Relaxed structures: Cmmm Ta5B6(010) on P4/mmm Ba2Nb5O9(001)

8 cells of Ta5B6(010) on 5 of Ba2Nb5O9(001), with [101] along [120]; the film is strained by +4.9% and +0.4% in the plane and −0.9% along its normal. The learned potential PET-MAD placed the film on the substrate, for up to three pairs of terminations. DFT then relaxed up to 6 Å on each side of the interface, with the rest of the substrate held and the rest of the film rigid, and the same atoms of each slab alone.

The strained slab of Cmmm Ta5B6(010) alone (96 B and 80 Ta atoms), relaxed in r2SCAN+rVV10:
176
Lattice="4.1681 8.3361 0 -8.3361 4.1681 0 0 0 34.56" pbc="T T F"
B -2.121 3.128 6.688
B 1.005 4.169 6.688
B -6.289 5.211 6.688
B -3.163 6.253 6.688
B -0.037 7.295 6.688
B 3.089 8.338 6.688
B -4.205 9.38 6.688
B -1.079 10.421 6.688
Ta -0.037 2.085 7.107
Ta -4.205 4.169 7.107
Ta -1.079 5.212 7.107
Ta 2.047 6.253 7.107
Ta -5.247 7.295 7.107
Ta -2.121 8.338 7.107
Ta 1.005 9.38 7.107
Ta -3.163 11.463 7.107
Ta -2.121 3.127 9.018
Ta 1.005 4.17 9.018
Ta -6.289 5.212 9.018
Ta -3.163 6.254 9.018
Ta -0.037 7.296 9.018
Ta 3.089 8.338 9.018
Ta -4.205 9.38 9.018
Ta -1.079 10.422 9.018
B -0.037 2.085 9.608
B -4.205 4.169 9.608
B -1.079 5.211 9.608
B 2.047 6.253 9.608
B -5.247 7.295 9.608
B -2.121 8.337 9.608
B 1.005 9.379 9.608
B -3.163 11.463 9.608
B -3.685 2.608 10.788
B -0.559 3.65 10.788
B -7.853 4.692 10.788
B -4.727 5.734 10.788
B -1.601 6.776 10.788
B 1.525 7.818 10.788
B -5.769 8.86 10.788
B -2.643 9.902 10.788
Ta -1.6 1.565 11.453
Ta -5.769 3.65 11.453
Ta -2.643 4.691 11.453
Ta 0.483 5.734 11.453
Ta -6.811 6.776 11.453
Ta -3.685 7.818 11.453
Ta -0.559 8.86 11.453
Ta -4.727 10.944 11.453
Ta -3.685 2.608 13.259
Ta -0.559 3.65 13.259
Ta -7.853 4.692 13.259
Ta -4.727 5.734 13.259
Ta -1.601 6.776 13.259
Ta 1.525 7.818 13.259
Ta -5.769 8.86 13.259
Ta -2.643 9.902 13.259
B -1.6 1.565 13.958
B -5.768 3.649 13.958
B -2.642 4.691 13.958
B 0.484 5.733 13.958
B -6.81 6.775 13.958
B -3.684 7.817 13.958
B -0.558 8.859 13.958
B -4.726 10.943 13.958
B -2.121 3.129 14.938
B 1.005 4.171 14.938
B -6.289 5.213 14.938
B -3.163 6.255 14.938
B -0.037 7.297 14.938
B 3.089 8.339 14.938
B -4.205 9.381 14.938
B -1.079 10.423 14.938
Ta -0.035 2.087 15.821
Ta -4.203 4.171 15.821
Ta -1.077 5.213 15.821
Ta 2.049 6.255 15.821
Ta -5.245 7.297 15.821
Ta -2.119 8.339 15.821
Ta 1.007 9.381 15.821
Ta -3.161 11.465 15.821
B -2.12 3.129 16.705
B 1.006 4.171 16.705
B -6.288 5.213 16.705
B -3.162 6.255 16.705
B -0.036 7.297 16.705
B 3.09 8.339 16.705
B -4.204 9.381 16.705
B -1.078 10.423 16.705
B -1.6 1.566 17.684
B -5.768 3.65 17.684
B -2.642 4.692 17.684
B 0.483 5.734 17.684
B -6.81 6.776 17.684
B -3.684 7.818 17.684
B -0.559 8.86 17.684
B -4.726 10.944 17.684
Ta -3.684 2.608 18.382
Ta -0.558 3.65 18.382
Ta -7.852 4.692 18.382
Ta -4.726 5.734 18.382
Ta -1.6 6.776 18.382
Ta 1.526 7.818 18.382
Ta -5.768 8.86 18.382
Ta -2.642 9.902 18.382
Ta -1.601 1.567 20.177
Ta -5.769 3.651 20.177
Ta -2.643 4.693 20.177
Ta 0.483 5.735 20.177
Ta -6.811 6.777 20.177
Ta -3.685 7.819 20.177
Ta -0.559 8.861 20.177
Ta -4.727 10.945 20.177
B -3.684 2.607 20.873
B -0.558 3.649 20.873
B -7.852 4.691 20.873
B -4.726 5.733 20.873
B -1.6 6.775 20.873
B 1.526 7.817 20.873
B -5.768 8.859 20.873
B -2.642 9.901 20.873
B -0.037 2.087 21.965
B -4.205 4.171 21.965
B -1.079 5.213 21.965
B 2.047 6.255 21.965
B -5.247 7.297 21.965
B -2.12 8.339 21.965
B 1.005 9.381 21.965
B -3.163 11.465 21.965
Ta -2.121 3.128 22.66
Ta 1.005 4.17 22.66
Ta -6.289 5.212 22.66
Ta -3.163 6.254 22.66
Ta -0.037 7.296 22.66
Ta 3.089 8.339 22.66
Ta -4.205 9.38 22.66
Ta -1.079 10.422 22.66
Ta -0.039 2.086 24.46
Ta -4.207 4.17 24.46
Ta -1.081 5.212 24.46
Ta 2.045 6.254 24.46
Ta -5.249 7.296 24.46
Ta -2.123 8.338 24.46
Ta 1.003 9.38 24.46
Ta -3.165 11.464 24.46
B -2.123 3.128 25.157
B 1.003 4.17 25.157
B -6.291 5.212 25.157
B -3.165 6.254 25.157
B -0.039 7.296 25.157
B 3.087 8.338 25.157
B -4.207 9.38 25.157
B -1.081 10.422 25.157
B -1.601 1.564 26.112
B -5.769 3.648 26.112
B -2.643 4.69 26.112
B 0.483 5.732 26.112
B -6.811 6.774 26.112
B -3.685 7.816 26.112
B -0.559 8.858 26.112
B -4.727 10.942 26.112
Ta -3.685 2.605 27.08
Ta -0.559 3.647 27.08
Ta -7.853 4.689 27.08
Ta -4.727 5.731 27.08
Ta -1.601 6.773 27.08
Ta 1.525 7.815 27.08
Ta -5.769 8.857 27.08
Ta -2.643 9.899 27.08
B -1.599 1.565 27.794
B -5.767 3.649 27.794
B -2.641 4.691 27.794
B 0.485 5.733 27.794
B -6.809 6.775 27.794
B -3.683 7.817 27.794
B -0.557 8.859 27.794
B -4.725 10.943 27.794
